Relaxed structures from a DFT study of the reaction Ga (adatom) + Si (top layer) → Ga (top layer) + Si (adatom) (incorporation of an adatom) on clean Si(001)-2×1, strained by +3.0% in its plane

They can include metastable forms and reference structures, such as a clean host or a free molecule. Learned potentials proposed many of the starting structures, and made any amorphous part.

A slab (GaH32Si112, net moment 1 μB), relaxed in r2SCAN+rVV10 with the first 64 atoms held:
145
Lattice="15.836 0 0 0 15.836 0 0 0 25" pbc="T T F"
H 1.98 0.826 6
H 5.939 0.826 6
H 9.898 0.826 6
H 13.857 0.826 6
H 1.98 3.134 6
H 5.939 3.134 6
H 9.898 3.134 6
H 13.857 3.134 6
H 1.98 4.785 6
H 5.939 4.785 6
H 9.898 4.785 6
H 13.857 4.785 6
H 1.98 7.093 6
H 5.939 7.093 6
H 9.898 7.093 6
H 13.857 7.093 6
H 1.98 8.743 6
H 5.939 8.743 6
H 9.898 8.743 6
H 13.857 8.743 6
H 1.98 11.052 6
H 5.939 11.052 6
H 9.898 11.052 6
H 13.857 11.052 6
H 1.98 12.703 6
H 5.939 12.703 6
H 9.898 12.703 6
H 13.857 12.703 6
H 1.98 15.011 6
H 5.939 15.011 6
H 9.898 15.011 6
H 13.857 15.011 6
Si 1.98 1.98 6.942
Si 5.939 1.98 6.942
Si 9.898 1.98 6.942
Si 13.857 1.98 6.942
Si 1.98 5.939 6.942
Si 5.939 5.939 6.942
Si 9.898 5.939 6.942
Si 13.857 5.939 6.942
Si 1.98 9.898 6.942
Si 5.939 9.898 6.942
Si 9.898 9.898 6.942
Si 13.857 9.898 6.942
Si 1.98 13.857 6.942
Si 5.939 13.857 6.942
Si 9.898 13.857 6.942
Si 13.857 13.857 6.942
Si 0 1.98 8.273
Si 3.959 1.98 8.273
Si 7.918 1.98 8.273
Si 11.877 1.98 8.273
Si 0 5.939 8.273
Si 3.959 5.939 8.273
Si 7.918 5.939 8.273
Si 11.877 5.939 8.273
Si 0 9.898 8.273
Si 3.959 9.898 8.273
Si 7.918 9.898 8.273
Si 11.877 9.898 8.273
Si 0 13.857 8.273
Si 3.959 13.857 8.273
Si 7.918 13.857 8.273
Si 11.877 13.857 8.273
Si 4.001 0 9.595
Si 7.916 0.006 9.614
Si 11.919 0.003 9.608
Si 15.809 0.002 9.61
Si 15.811 3.948 9.579
Si 3.968 3.953 9.589
Si 7.864 3.958 9.598
Si 11.893 3.96 9.596
Si 4.001 7.921 9.594
Si 7.892 7.921 9.599
Si 11.909 7.92 9.602
Si 15.834 7.93 9.581
Si 3.974 11.88 9.6
Si 7.894 11.867 9.622
Si 11.891 11.87 9.614
Si 15.776 11.877 9.599
Si 1.963 3.955 10.836
Si 9.872 3.962 10.832
Si 2 7.93 10.835
Si 9.896 7.915 10.85
Si 1.947 11.881 10.821
Si 1.998 15.826 10.837
Si 9.931 0.021 10.877
Si 9.901 11.833 10.895
Si 13.862 0.003 11.044
Si 5.9 3.947 11.007
Si 13.868 3.933 10.972
Si 5.946 7.927 11.013
Si 13.895 7.956 10.974
Si 5.92 11.881 11.02
Si 13.832 11.876 11.04
Si 5.954 15.831 11.013
Si 1.994 1.978 12.117
Si 1.979 5.937 12.11
Si 9.813 5.929 12.107
Si 1.972 9.909 12.108
Si 1.974 13.849 12.114
Si 9.935 13.849 12.142
Si 9.936 2.021 12.165
Si 13.91 5.945 12.246
Si 9.918 9.844 12.214
Si 5.917 1.966 12.393
Si 13.831 1.997 12.42
Si 5.874 5.931 12.357
Si 5.915 9.912 12.398
Si 13.872 9.893 12.426
Si 5.926 13.86 12.402
Si 13.862 13.857 12.429
Si 11.834 5.957 13.355
Si 3.836 1.874 13.62
Si 0.102 1.993 13.586
Si 8.008 2.012 13.602
Si 0.082 5.928 13.57
Si 7.919 5.86 13.576
Si 3.821 6.043 13.601
Si 3.826 9.822 13.612
Si 7.972 9.938 13.649
Si 0.128 10.023 13.629
Si 0.125 13.737 13.637
Si 8.032 13.846 13.601
Si 3.833 13.939 13.622
Si 11.771 13.919 13.645
Si 11.76 2.04 13.705
Si 11.815 9.762 13.711
Si 1.018 7.964 14.294
Si 2.935 11.88 14.319
Si 1.03 15.789 14.313
Si 8.968 0.021 14.351
Si 3.131 3.962 14.427
Ga 8.807 7.868 14.48
Si 0.841 3.967 14.633
Si 8.811 11.887 14.614
Si 11.106 11.85 14.607
Si 8.713 3.972 14.675
Si 11.092 4.117 14.787
Si 11.186 0.039 14.893
Si 11.196 7.727 14.879
Si 3.239 7.93 14.951
Si 0.709 11.878 15.032
Si 3.25 15.823 14.973
Si 12.424 5.852 15.709

A slab (GaH32Si112, net moment 1 μB), relaxed in r2SCAN+rVV10 with the first 64 atoms held:
145
Lattice="15.836 0 0 0 15.836 0 0 0 25" pbc="T T F"
H 1.98 0.826 6
H 5.939 0.826 6
H 9.898 0.826 6
H 13.857 0.826 6
H 1.98 3.134 6
H 5.939 3.134 6
H 9.898 3.134 6
H 13.857 3.134 6
H 1.98 4.785 6
H 5.939 4.785 6
H 9.898 4.785 6
H 13.857 4.785 6
H 1.98 7.093 6
H 5.939 7.093 6
H 9.898 7.093 6
H 13.857 7.093 6
H 1.98 8.743 6
H 5.939 8.743 6
H 9.898 8.743 6
H 13.857 8.743 6
H 1.98 11.052 6
H 5.939 11.052 6
H 9.898 11.052 6
H 13.857 11.052 6
H 1.98 12.703 6
H 5.939 12.703 6
H 9.898 12.703 6
H 13.857 12.703 6
H 1.98 15.011 6
H 5.939 15.011 6
H 9.898 15.011 6
H 13.857 15.011 6
Si 1.98 1.98 6.942
Si 5.939 1.98 6.942
Si 9.898 1.98 6.942
Si 13.857 1.98 6.942
Si 1.98 5.939 6.942
Si 5.939 5.939 6.942
Si 9.898 5.939 6.942
Si 13.857 5.939 6.942
Si 1.98 9.898 6.942
Si 5.939 9.898 6.942
Si 9.898 9.898 6.942
Si 13.857 9.898 6.942
Si 1.98 13.857 6.942
Si 5.939 13.857 6.942
Si 9.898 13.857 6.942
Si 13.857 13.857 6.942
Si 0 1.98 8.273
Si 3.959 1.98 8.273
Si 7.918 1.98 8.273
Si 11.877 1.98 8.273
Si 0 5.939 8.273
Si 3.959 5.939 8.273
Si 7.918 5.939 8.273
Si 11.877 5.939 8.273
Si 0 9.898 8.273
Si 3.959 9.898 8.273
Si 7.918 9.898 8.273
Si 11.877 9.898 8.273
Si 0 13.857 8.273
Si 3.959 13.857 8.273
Si 7.918 13.857 8.273
Si 11.877 13.857 8.273
Si 3.972 0.006 9.61
Si 7.852 0.002 9.6
Si 11.896 -0.001 9.601
Si 15.809 0.01 9.618
Si 7.918 3.95 9.587
Si 3.989 3.954 9.59
Si 11.916 3.959 9.595
Si 15.812 3.954 9.592
Si 3.981 7.918 9.596
Si 7.896 7.93 9.584
Si 11.892 7.921 9.601
Si 15.788 7.918 9.595
Si 3.996 11.877 9.602
Si 7.891 11.872 9.617
Si 11.917 11.874 9.601
Si 15.833 11.872 9.61
Si 1.981 3.962 10.837
Si 1.96 7.913 10.828
Si 9.864 15.834 10.813
Si 1.979 0.032 10.883
Si 9.92 3.968 10.851
Si 9.882 7.92 10.85
Si 2.01 11.848 10.873
Si 9.916 11.865 10.855
Si 5.904 0.007 11.047
Si 13.843 0.001 11.028
Si 5.964 3.918 10.961
Si 13.865 3.947 11.001
Si 5.954 7.948 10.977
Si 13.837 7.922 11.014
Si 5.931 11.88 11.035
Si 13.877 11.885 11.009
Si 9.89 1.969 12.108
Si 1.915 5.94 12.096
Si 2.006 13.856 12.13
Si 9.894 13.864 12.113
Si 1.997 2.027 12.181
Si 5.986 5.918 12.228
Si 9.898 5.952 12.158
Si 2.013 9.85 12.161
Si 9.909 9.883 12.164
Si 5.938 1.998 12.434
Si 13.841 1.981 12.403
Si 13.814 5.922 12.358
Si 5.893 9.899 12.415
Si 13.844 9.914 12.381
Si 5.937 13.858 12.429
Si 13.854 13.855 12.403
Si 3.922 5.942 13.357
Si 8.041 1.85 13.631
Si 0.094 1.972 13.62
Si 11.75 2.066 13.615
Si 0.042 5.937 13.56
Si 7.942 5.888 13.609
Si 11.776 5.88 13.621
Si 0.087 9.846 13.592
Si 7.962 9.951 13.626
Si 11.789 9.954 13.632
Si 3.842 13.768 13.645
Si 11.76 13.774 13.618
Si 0.123 13.907 13.602
Si 8.04 13.989 13.636
Si 3.86 2.132 13.709
Si 3.826 9.838 13.711
Si 10.871 0 14.337
Si 8.949 3.898 14.281
Si 1.033 11.859 14.333
Si 8.96 11.945 14.295
Si 3.035 0.027 14.41
Ga 8.883 7.913 14.475
Si 0.731 3.987 14.655
Si 0.762 7.872 14.683
Si 11.278 7.913 14.703
Si 0.782 0.019 14.765
Si 3.1 4.162 14.803
Si 3.139 7.755 14.775
Si 11.169 3.966 14.939
Si 3.243 11.831 14.915
Si 11.181 11.875 14.945
Si 8.638 0.003 15.022
Si 4.356 5.949 15.734

A slab (GaH32Si112, net moment 1 μB), relaxed in r2SCAN+rVV10 with the first 64 atoms held:
145
Lattice="15.836 0 0 0 15.836 0 0 0 25" pbc="T T F"
H 1.98 0.826 6
H 5.939 0.826 6
H 9.898 0.826 6
H 13.857 0.826 6
H 1.98 3.134 6
H 5.939 3.134 6
H 9.898 3.134 6
H 13.857 3.134 6
H 1.98 4.785 6
H 5.939 4.785 6
H 9.898 4.785 6
H 13.857 4.785 6
H 1.98 7.093 6
H 5.939 7.093 6
H 9.898 7.093 6
H 13.857 7.093 6
H 1.98 8.743 6
H 5.939 8.743 6
H 9.898 8.743 6
H 13.857 8.743 6
H 1.98 11.052 6
H 5.939 11.052 6
H 9.898 11.052 6
H 13.857 11.052 6
H 1.98 12.703 6
H 5.939 12.703 6
H 9.898 12.703 6
H 13.857 12.703 6
H 1.98 15.011 6
H 5.939 15.011 6
H 9.898 15.011 6
H 13.857 15.011 6
Si 1.98 1.98 6.942
Si 5.939 1.98 6.942
Si 9.898 1.98 6.942
Si 13.857 1.98 6.942
Si 1.98 5.939 6.942
Si 5.939 5.939 6.942
Si 9.898 5.939 6.942
Si 13.857 5.939 6.942
Si 1.98 9.898 6.942
Si 5.939 9.898 6.942
Si 9.898 9.898 6.942
Si 13.857 9.898 6.942
Si 1.98 13.857 6.942
Si 5.939 13.857 6.942
Si 9.898 13.857 6.942
Si 13.857 13.857 6.942
Si 0 1.98 8.273
Si 3.959 1.98 8.273
Si 7.918 1.98 8.273
Si 11.877 1.98 8.273
Si 0 5.939 8.273
Si 3.959 5.939 8.273
Si 7.918 5.939 8.273
Si 11.877 5.939 8.273
Si 0 9.898 8.273
Si 3.959 9.898 8.273
Si 7.918 9.898 8.273
Si 11.877 9.898 8.273
Si 0 13.857 8.273
Si 3.959 13.857 8.273
Si 7.918 13.857 8.273
Si 11.877 13.857 8.273
Si 7.864 0.001 9.589
Si 3.982 3.962 9.611
Si 7.903 3.96 9.609
Si 11.93 3.966 9.613
Si 15.823 3.962 9.605
Si 3.989 7.916 9.599
Si 7.886 7.914 9.596
Si 11.883 7.908 9.589
Si 15.801 7.919 9.595
Si 4.001 11.883 9.59
Si 7.907 11.879 9.601
Si 11.904 11.885 9.583
Si 15.819 11.88 9.589
Si 3.961 15.828 9.616
Si 11.906 15.832 9.609
Si 15.793 15.83 9.608
Si 9.87 0 10.81
Si 1.978 7.922 10.835
Si 9.883 7.916 10.85
Si 1.999 11.875 10.828
Si 1.979 3.985 10.878
Si 9.923 3.971 10.857
Si 9.919 11.868 10.851
Si 1.946 15.802 10.876
Si 5.92 0.002 11.019
Si 5.944 3.943 11.014
Si 13.894 3.961 11.038
Si 5.944 7.91 11.012
Si 13.83 7.895 10.98
Si 5.955 11.899 10.997
Si 13.855 11.912 10.966
Si 13.854 15.822 11.048
Si 1.96 1.976 12.129
Si 9.897 1.968 12.11
Si 2.045 9.9 12.094
Si 9.902 13.868 12.109
Si 1.965 5.983 12.173
Si 9.921 5.954 12.167
Si 9.931 9.884 12.156
Si 13.8 9.916 12.247
Si 1.946 13.807 12.17
Si 5.971 9.921 12.343
Si 5.947 1.97 12.415
Si 13.867 1.973 12.418
Si 5.929 5.915 12.381
Si 13.879 5.949 12.416
Si 13.878 13.833 12.437
Si 5.97 13.865 12.4
Si 0.039 9.917 13.354
Si 8.047 1.845 13.634
Si 0.12 1.888 13.641
Si 3.836 2.036 13.607
Si 11.764 2.056 13.614
Si 3.855 5.912 13.616
Si 7.978 5.891 13.633
Si 11.805 5.89 13.633
Si 3.916 9.905 13.559
Si 7.994 9.951 13.616
Si 11.822 9.955 13.61
Si 3.877 13.803 13.604
Si 11.768 13.77 13.613
Si 8.056 13.989 13.635
Si 0.106 6.09 13.7
Si 0.125 13.786 13.718
Si 8.967 3.891 14.292
Si 8.986 11.945 14.286
Si 2.936 15.82 14.339
Si 10.877 15.83 14.336
Si 0.955 3.985 14.375
Ga 8.929 7.922 14.482
Si 3.237 7.941 14.638
Si 11.324 7.93 14.713
Si 3.197 11.831 14.696
Si 3.196 3.973 14.81
Si 0.867 8.123 14.788
Si 0.82 11.712 14.788
Si 11.186 3.961 14.929
Si 11.207 11.866 14.931
Si 0.724 15.786 14.903
Si 8.645 0 15.028
Si 15.436 9.894 15.732

A slab (GaH32Si112, net moment 1 μB), relaxed in r2SCAN+rVV10 with the first 64 atoms held:
145
Lattice="15.836 0 0 0 15.836 0 0 0 25" pbc="T T F"
H 1.98 0.826 6
H 5.939 0.826 6
H 9.898 0.826 6
H 13.857 0.826 6
H 1.98 3.134 6
H 5.939 3.134 6
H 9.898 3.134 6
H 13.857 3.134 6
H 1.98 4.785 6
H 5.939 4.785 6
H 9.898 4.785 6
H 13.857 4.785 6
H 1.98 7.093 6
H 5.939 7.093 6
H 9.898 7.093 6
H 13.857 7.093 6
H 1.98 8.743 6
H 5.939 8.743 6
H 9.898 8.743 6
H 13.857 8.743 6
H 1.98 11.052 6
H 5.939 11.052 6
H 9.898 11.052 6
H 13.857 11.052 6
H 1.98 12.703 6
H 5.939 12.703 6
H 9.898 12.703 6
H 13.857 12.703 6
H 1.98 15.011 6
H 5.939 15.011 6
H 9.898 15.011 6
H 13.857 15.011 6
Si 1.98 1.98 6.942
Si 5.939 1.98 6.942
Si 9.898 1.98 6.942
Si 13.857 1.98 6.942
Si 1.98 5.939 6.942
Si 5.939 5.939 6.942
Si 9.898 5.939 6.942
Si 13.857 5.939 6.942
Si 1.98 9.898 6.942
Si 5.939 9.898 6.942
Si 9.898 9.898 6.942
Si 13.857 9.898 6.942
Si 1.98 13.857 6.942
Si 5.939 13.857 6.942
Si 9.898 13.857 6.942
Si 13.857 13.857 6.942
Si 0 1.98 8.273
Si 3.959 1.98 8.273
Si 7.918 1.98 8.273
Si 11.877 1.98 8.273
Si 0 5.939 8.273
Si 3.959 5.939 8.273
Si 7.918 5.939 8.273
Si 11.877 5.939 8.273
Si 0 9.898 8.273
Si 3.959 9.898 8.273
Si 7.918 9.898 8.273
Si 11.877 9.898 8.273
Si 0 13.857 8.273
Si 3.959 13.857 8.273
Si 7.918 13.857 8.273
Si 11.877 13.857 8.273
Si 7.897 0.001 9.59
Si 11.924 -0.001 9.601
Si 3.96 3.968 9.579
Si 7.884 3.965 9.601
Si 11.902 3.966 9.6
Si 15.8 3.96 9.586
Si 4.021 7.914 9.602
Si 7.899 7.913 9.611
Si 11.904 7.91 9.625
Si 15.819 7.919 9.601
Si 3.986 11.882 9.607
Si 7.889 11.876 9.618
Si 11.884 11.88 9.619
Si 15.797 11.878 9.593
Si 3.975 15.824 9.575
Si 15.817 15.833 9.595
Si 9.911 0.008 10.829
Si 1.959 3.97 10.833
Si 2.012 7.918 10.82
Si 1.964 11.868 10.836
Si 1.99 15.833 10.835
Si 9.896 3.98 10.853
Si 9.889 7.895 10.887
Si 9.88 11.886 10.902
Si 5.898 3.988 10.967
Si 13.862 3.966 10.996
Si 5.968 7.904 11.047
Si 13.877 7.919 11.029
Si 5.934 11.884 11.037
Si 13.851 11.874 11.01
Si 5.92 15.809 10.958
Si 13.883 15.831 11.02
Si 1.976 1.978 12.11
Si 9.962 1.988 12.097
Si 1.992 5.947 12.108
Si 1.988 9.889 12.11
Si 1.967 13.856 12.117
Si 5.881 1.975 12.236
Si 9.871 5.916 12.213
Si 9.882 9.88 12.18
Si 9.884 13.904 12.174
Si 13.91 1.994 12.365
Si 5.936 5.902 12.43
Si 13.893 5.928 12.39
Si 5.922 9.904 12.41
Si 13.877 9.907 12.4
Si 13.877 13.844 12.395
Si 5.962 13.882 12.413
Si 7.952 1.945 13.36
Si 3.876 1.967 13.566
Si 11.839 1.988 13.559
Si 0.134 2.087 13.605
Si 0.14 5.853 13.614
Si 11.823 5.956 13.619
Si 3.839 6.055 13.625
Si 3.835 9.777 13.628
Si 11.797 9.866 13.625
Si 0.132 9.976 13.614
Si 0.122 13.751 13.617
Si 3.858 13.875 13.585
Si 11.793 13.875 13.606
Si 7.977 5.749 13.737
Si 7.977 9.931 13.657
Si 8.034 14.001 13.702
Si 2.944 4.002 14.298
Si 1.027 7.915 14.314
Si 2.937 11.83 14.308
Si 0.824 0.003 14.426
Si 3.115 0.01 14.634
Ga 8.817 7.852 14.551
Si 8.794 11.936 14.56
Si 11.087 11.881 14.644
Si 11.164 0.038 14.691
Si 11.153 3.943 14.659
Si 8.788 0.184 14.795
Si 8.783 3.739 14.778
Si 11.24 7.903 14.809
Si 0.726 3.967 14.959
Si 3.255 7.915 15.021
Si 0.718 11.861 14.958
Si 7.537 1.972 15.737

A slab (GaH32Si112, net moment 1 μB), relaxed in r2SCAN+rVV10 with the first 64 atoms held:
145
Lattice="15.836 0 0 0 15.836 0 0 0 25" pbc="T T F"
H 1.98 0.826 6
H 5.939 0.826 6
H 9.898 0.826 6
H 13.857 0.826 6
H 1.98 3.134 6
H 5.939 3.134 6
H 9.898 3.134 6
H 13.857 3.134 6
H 1.98 4.785 6
H 5.939 4.785 6
H 9.898 4.785 6
H 13.857 4.785 6
H 1.98 7.093 6
H 5.939 7.093 6
H 9.898 7.093 6
H 13.857 7.093 6
H 1.98 8.743 6
H 5.939 8.743 6
H 9.898 8.743 6
H 13.857 8.743 6
H 1.98 11.052 6
H 5.939 11.052 6
H 9.898 11.052 6
H 13.857 11.052 6
H 1.98 12.703 6
H 5.939 12.703 6
H 9.898 12.703 6
H 13.857 12.703 6
H 1.98 15.011 6
H 5.939 15.011 6
H 9.898 15.011 6
H 13.857 15.011 6
Si 1.98 1.98 6.942
Si 5.939 1.98 6.942
Si 9.898 1.98 6.942
Si 13.857 1.98 6.942
Si 1.98 5.939 6.942
Si 5.939 5.939 6.942
Si 9.898 5.939 6.942
Si 13.857 5.939 6.942
Si 1.98 9.898 6.942
Si 5.939 9.898 6.942
Si 9.898 9.898 6.942
Si 13.857 9.898 6.942
Si 1.98 13.857 6.942
Si 5.939 13.857 6.942
Si 9.898 13.857 6.942
Si 13.857 13.857 6.942
Si 0 1.98 8.273
Si 3.959 1.98 8.273
Si 7.918 1.98 8.273
Si 11.877 1.98 8.273
Si 0 5.939 8.273
Si 3.959 5.939 8.273
Si 7.918 5.939 8.273
Si 11.877 5.939 8.273
Si 0 9.898 8.273
Si 3.959 9.898 8.273
Si 7.918 9.898 8.273
Si 11.877 9.898 8.273
Si 0 13.857 8.273
Si 3.959 13.857 8.273
Si 7.918 13.857 8.273
Si 11.877 13.857 8.273
Si 3.99 0.004 9.583
Si 7.888 0.002 9.592
Si 15.831 0.012 9.581
Si 3.976 3.958 9.603
Si 7.899 3.952 9.626
Si 11.888 3.955 9.617
Si 15.772 3.955 9.601
Si 4 7.917 9.595
Si 7.914 7.923 9.618
Si 11.91 7.925 9.619
Si 15.808 7.919 9.607
Si 3.973 11.877 9.59
Si 7.876 11.874 9.604
Si 11.904 11.876 9.592
Si 15.818 11.867 9.575
Si 11.91 15.834 9.597
Si 1.996 0.014 10.833
Si 9.893 -0.002 10.839
Si 1.946 3.961 10.821
Si 1.996 7.906 10.834
Si 1.969 11.873 10.835
Si 9.892 11.855 10.837
Si 9.902 3.945 10.909
Si 9.915 7.933 10.904
Si 5.931 0.017 10.99
Si 13.891 0.033 10.976
Si 5.924 3.962 11.025
Si 13.827 3.955 11.045
Si 5.95 7.909 11.01
Si 13.866 7.917 11.04
Si 13.879 11.843 10.965
Si 5.909 11.872 11.007
Si 1.968 1.99 12.11
Si 1.971 5.93 12.112
Si 1.995 9.894 12.115
Si 9.849 13.84 12.089
Si 1.985 13.857 12.105
Si 9.921 1.938 12.187
Si 9.92 5.932 12.208
Si 9.951 9.938 12.202
Si 13.93 13.855 12.239
Si 5.859 13.876 12.343
Si 5.906 1.976 12.395
Si 13.861 1.962 12.432
Si 5.931 5.939 12.404
Si 13.853 5.936 12.428
Si 5.913 9.892 12.376
Si 13.834 9.912 12.411
Si 11.863 13.857 13.363
Si 7.92 13.937 13.542
Si 3.821 1.898 13.617
Si 7.994 1.95 13.611
Si 0.122 2.099 13.635
Si 0.119 5.82 13.63
Si 3.834 6.019 13.611
Si 7.996 5.95 13.65
Si 3.84 9.791 13.61
Si 0.102 9.909 13.578
Si 7.97 9.897 13.621
Si 0.096 13.848 13.57
Si 3.816 13.971 13.606
Si 11.784 1.854 13.703
Si 11.798 6.107 13.693
Si 11.791 9.858 13.728
Si 8.832 11.933 14.21
Si 1.028 0.048 14.303
Si 2.936 3.962 14.317
Si 1.028 7.869 14.309
Si 11.041 3.981 14.439
Si 3.141 11.879 14.424
Si 8.778 3.944 14.525
Ga 9.107 7.927 14.551
Si 0.852 11.88 14.623
Si 11.137 11.994 14.741
Si 8.664 15.818 14.706
Si 11.038 15.643 14.795
Si 3.248 0.015 14.973
Si 0.709 3.962 15.024
Si 3.25 7.903 14.957
Si 11.447 7.968 15.183
Si 12.26 13.842 15.75

A slab (GaH32Si112, net moment 1 μB), relaxed in r2SCAN+rVV10 with the first 64 atoms held:
145
Lattice="15.836 0 0 0 15.836 0 0 0 25" pbc="T T F"
H 1.98 0.826 6
H 5.939 0.826 6
H 9.898 0.826 6
H 13.857 0.826 6
H 1.98 3.134 6
H 5.939 3.134 6
H 9.898 3.134 6
H 13.857 3.134 6
H 1.98 4.785 6
H 5.939 4.785 6
H 9.898 4.785 6
H 13.857 4.785 6
H 1.98 7.093 6
H 5.939 7.093 6
H 9.898 7.093 6
H 13.857 7.093 6
H 1.98 8.743 6
H 5.939 8.743 6
H 9.898 8.743 6
H 13.857 8.743 6
H 1.98 11.052 6
H 5.939 11.052 6
H 9.898 11.052 6
H 13.857 11.052 6
H 1.98 12.703 6
H 5.939 12.703 6
H 9.898 12.703 6
H 13.857 12.703 6
H 1.98 15.011 6
H 5.939 15.011 6
H 9.898 15.011 6
H 13.857 15.011 6
Si 1.98 1.98 6.942
Si 5.939 1.98 6.942
Si 9.898 1.98 6.942
Si 13.857 1.98 6.942
Si 1.98 5.939 6.942
Si 5.939 5.939 6.942
Si 9.898 5.939 6.942
Si 13.857 5.939 6.942
Si 1.98 9.898 6.942
Si 5.939 9.898 6.942
Si 9.898 9.898 6.942
Si 13.857 9.898 6.942
Si 1.98 13.857 6.942
Si 5.939 13.857 6.942
Si 9.898 13.857 6.942
Si 13.857 13.857 6.942
Si 0 1.98 8.273
Si 3.959 1.98 8.273
Si 7.918 1.98 8.273
Si 11.877 1.98 8.273
Si 0 5.939 8.273
Si 3.959 5.939 8.273
Si 7.918 5.939 8.273
Si 11.877 5.939 8.273
Si 0 9.898 8.273
Si 3.959 9.898 8.273
Si 7.918 9.898 8.273
Si 11.877 9.898 8.273
Si 0 13.857 8.273
Si 3.959 13.857 8.273
Si 7.918 13.857 8.273
Si 11.877 13.857 8.273
Si 3.995 0.002 9.596
Si 7.899 0 9.602
Si 15.826 0 9.598
Si 3.971 3.96 9.603
Si 7.882 3.957 9.595
Si 11.892 3.958 9.6
Si 15.8 3.962 9.607
Si 4.005 7.917 9.596
Si 7.91 7.92 9.609
Si 11.915 7.921 9.61
Si 15.814 7.919 9.59
Si 3.977 11.879 9.593
Si 7.877 11.873 9.602
Si 11.895 11.874 9.608
Si 15.784 11.876 9.595
Si 11.925 15.834 9.596
Si 1.999 0.009 10.848
Si 9.881 3.979 10.844
Si 1.993 7.921 10.818
Si 1.959 11.876 10.817
Si 9.879 11.852 10.848
Si 9.92 15.833 10.836
Si 1.966 3.983 10.864
Si 9.916 7.919 10.877
Si 5.928 3.947 11.001
Si 13.839 3.956 11.012
Si 5.956 7.916 11.015
Si 13.879 7.922 11.012
Si 5.915 11.871 11.016
Si 13.843 11.868 11.031
Si 5.944 15.834 11.013
Si 13.883 15.828 11.011
Si 1.99 1.996 12.139
Si 9.914 1.991 12.108
Si 1.982 5.977 12.139
Si 1.955 9.895 12.086
Si 9.914 13.841 12.109
Si 1.966 13.852 12.108
Si 9.901 5.926 12.172
Si 9.901 9.908 12.181
Si 5.912 1.973 12.393
Si 13.858 1.967 12.381
Si 5.961 5.919 12.363
Si 13.837 5.937 12.373
Si 5.931 9.897 12.398
Si 13.877 9.887 12.414
Si 5.911 13.856 12.388
Si 13.873 13.857 12.4
Si 3.834 1.929 13.635
Si 11.777 1.884 13.6
Si 0.097 2.03 13.607
Si 8.012 2 13.578
Si 7.998 5.917 13.631
Si 0.08 5.975 13.579
Si 3.892 5.968 13.567
Si 11.798 6.111 13.646
Si 3.815 9.861 13.588
Si 7.991 9.913 13.644
Si 0.161 9.971 13.609
Si 0.121 13.752 13.626
Si 8.011 13.83 13.581
Si 3.824 13.936 13.613
Si 11.779 13.94 13.601
Si 11.809 9.721 13.656
Si 11.037 3.996 14.301
Si 11.035 11.831 14.308
Si 2.894 11.89 14.333
Si 0.999 15.82 14.325
Si 8.977 15.833 14.298
Ga 9.026 7.914 14.544
Si 3.132 3.981 14.572
Si 8.759 3.951 14.622
Si 8.754 11.88 14.632
Si 0.814 4.013 14.692
Si 0.671 7.941 14.752
Si 3.263 7.888 14.798
Si 3.225 0.003 14.908
Si 0.678 11.862 14.988
Si 11.193 15.831 14.952
Si 11.39 7.913 15.166
Si 1.913 6.964 16.416
